Relaxed structures: Fm-3m Pt(100) on P4/nmm ThOTe(001)

9 cells of Pt(100) on 4 of ThOTe(001), with [01-1] along [100]; the film is strained by −1.0% and −1.0% in the plane and +1.7% along its normal. The learned potential PET-MAD placed the film on the substrate, for up to three pairs of terminations. DFT then relaxed up to 6 Å on each side of the interface, with the rest of the substrate held and the rest of the film rigid, and the same atoms of each slab alone.

The interface (O24Pt54Te24Th24), relaxed in r2SCAN+rVV10:
126
Lattice="8.2614 0 0 0 8.2614 0 0 0 46.08" pbc="T T F"
Te 2.063 0 6.684
Te 6.193 0 6.684
Te 2.063 4.131 6.684
Te 6.193 4.131 6.684
Th 4.127 2.065 8.235
Th 8.258 2.065 8.235
Th 4.127 6.196 8.235
Th 8.258 6.196 8.235
O 0 -0.001 9.476
O 4.131 -0.001 9.476
O 2.065 2.066 9.477
O 6.196 2.066 9.477
O 0 4.13 9.476
O 4.131 4.13 9.476
O 2.065 6.196 9.477
O 6.196 6.196 9.477
Th 2.063 0.001 10.745
Th 6.194 0.001 10.745
Th 2.063 4.132 10.745
Th 6.194 4.132 10.745
Te 0 2.065 12.213
Te 4.131 2.065 12.213
Te 0 6.196 12.213
Te 4.131 6.196 12.213
Te 2.065 0 14.34
Te 6.196 0 14.34
Te 2.065 4.131 14.34
Te 6.196 4.131 14.34
Th 0 2.065 15.829
Th 4.131 2.065 15.829
Th 0 6.196 15.829
Th 4.131 6.196 15.829
O 0 0 17.11
O 4.131 0 17.11
O 2.065 2.065 17.11
O 6.196 2.065 17.11
O 0 4.131 17.11
O 4.131 4.131 17.11
O 2.065 6.196 17.11
O 6.196 6.196 17.11
Th 2.065 0 18.39
Th 6.196 0 18.39
Th 2.065 4.131 18.39
Th 6.196 4.131 18.39
Te 0 2.065 19.879
Te 4.131 2.065 19.879
Te 0 6.196 19.879
Te 4.131 6.196 19.879
Te 2.065 0 22.007
Te 6.196 0 22.007
Te 2.065 4.131 22.007
Te 6.196 4.131 22.007
Th 0 2.066 23.479
Th 4.131 2.066 23.463
Th 0 6.196 23.504
Th 4.131 6.196 23.479
O 0 0.022 24.768
O 4.131 0.019 24.774
O 2.084 2.066 24.775
O 6.177 2.066 24.773
O 0 4.11 24.769
O 4.131 4.113 24.775
O 2.086 6.197 24.769
O 6.175 6.196 24.768
Th 2.088 0.023 26.066
Th 6.173 0.023 26.065
Th 2.089 4.108 26.068
Th 6.173 4.108 26.065
Te 8.26 6.197 27.327
Te 8.259 2.066 27.457
Te 4.13 6.197 27.457
Te 4.131 2.065 27.596
Pt 2.707 0.653 29.457
Pt 5.54 0.651 29.462
Pt 2.706 3.485 29.453
Pt 5.538 3.484 29.462
Pt 8.254 0.633 29.637
Pt 8.253 3.503 29.636
Pt 2.687 6.199 29.633
Pt 5.558 6.198 29.639
Pt 8.253 6.199 29.806
Pt 4.122 2.069 31.509
Pt 1.396 2.069 31.61
Pt 6.851 2.069 31.612
Pt 1.416 4.777 31.644
Pt 4.122 4.796 31.61
Pt 6.831 4.776 31.645
Pt 1.416 7.622 31.644
Pt 4.122 7.602 31.611
Pt 6.831 7.622 31.646
Pt 2.758 0.706 33.622
Pt 5.486 0.705 33.623
Pt 8.254 0.693 33.631
Pt 2.759 3.433 33.622
Pt 5.486 3.433 33.622
Pt 8.253 3.445 33.632
Pt 2.746 6.2 33.632
Pt 5.498 6.2 33.631
Pt 8.253 6.2 33.583
Pt 1.368 2.07 35.602
Pt 4.121 2.07 35.602
Pt 6.875 2.07 35.602
Pt 1.368 4.823 35.602
Pt 4.121 4.823 35.602
Pt 6.875 4.823 35.602
Pt 1.368 7.577 35.602
Pt 4.121 7.577 35.602
Pt 6.875 7.577 35.602
Pt 2.744 0.692 37.594
Pt 5.498 0.692 37.594
Pt 8.252 0.692 37.594
Pt 2.744 3.446 37.594
Pt 5.498 3.446 37.594
Pt 8.252 3.446 37.594
Pt 2.744 6.2 37.594
Pt 5.498 6.2 37.594
Pt 8.252 6.2 37.594
Pt 1.368 2.071 39.538
Pt 4.122 2.071 39.538
Pt 6.876 2.071 39.538
Pt 1.368 4.825 39.538
Pt 4.122 4.825 39.538
Pt 6.876 4.825 39.538
Pt 1.368 7.579 39.538
Pt 4.122 7.579 39.538
Pt 6.876 7.579 39.538

The strained slab of Fm-3m Pt(100) alone (Pt54), relaxed in r2SCAN+rVV10:
54
Lattice="8.2614 0 0 0 8.2614 0 0 0 23.04" pbc="T T F"
Pt 2.746 0.691 6.585
Pt 5.5 0.691 6.585
Pt 8.254 0.691 6.585
Pt 2.746 3.445 6.585
Pt 5.5 3.445 6.585
Pt 8.254 3.445 6.585
Pt 2.746 6.199 6.585
Pt 5.5 6.199 6.585
Pt 8.254 6.199 6.585
Pt 1.37 2.068 8.545
Pt 4.123 2.068 8.545
Pt 6.877 2.068 8.545
Pt 1.369 4.822 8.545
Pt 4.123 4.822 8.545
Pt 6.877 4.822 8.545
Pt 1.369 7.576 8.545
Pt 4.123 7.576 8.545
Pt 6.877 7.576 8.545
Pt 2.746 0.69 10.528
Pt 5.5 0.69 10.528
Pt 8.254 0.69 10.528
Pt 2.746 3.444 10.528
Pt 5.5 3.444 10.528
Pt 8.254 3.444 10.528
Pt 2.746 6.198 10.528
Pt 5.5 6.198 10.528
Pt 8.254 6.198 10.528
Pt 1.369 2.066 12.513
Pt 4.123 2.066 12.513
Pt 6.877 2.066 12.513
Pt 1.369 4.82 12.513
Pt 4.123 4.82 12.513
Pt 6.877 4.82 12.513
Pt 1.369 7.574 12.513
Pt 4.123 7.574 12.513
Pt 6.877 7.574 12.513
Pt 2.746 0.689 14.505
Pt 5.5 0.689 14.505
Pt 8.254 0.689 14.505
Pt 2.746 3.443 14.505
Pt 5.5 3.443 14.505
Pt 8.254 3.443 14.505
Pt 2.746 6.196 14.505
Pt 5.5 6.196 14.505
Pt 8.254 6.196 14.505
Pt 1.37 2.068 16.449
Pt 4.123 2.068 16.449
Pt 6.877 2.068 16.449
Pt 1.37 4.822 16.449
Pt 4.123 4.822 16.449
Pt 6.877 4.822 16.449
Pt 1.37 7.576 16.449
Pt 4.123 7.576 16.449
Pt 6.877 7.576 16.449
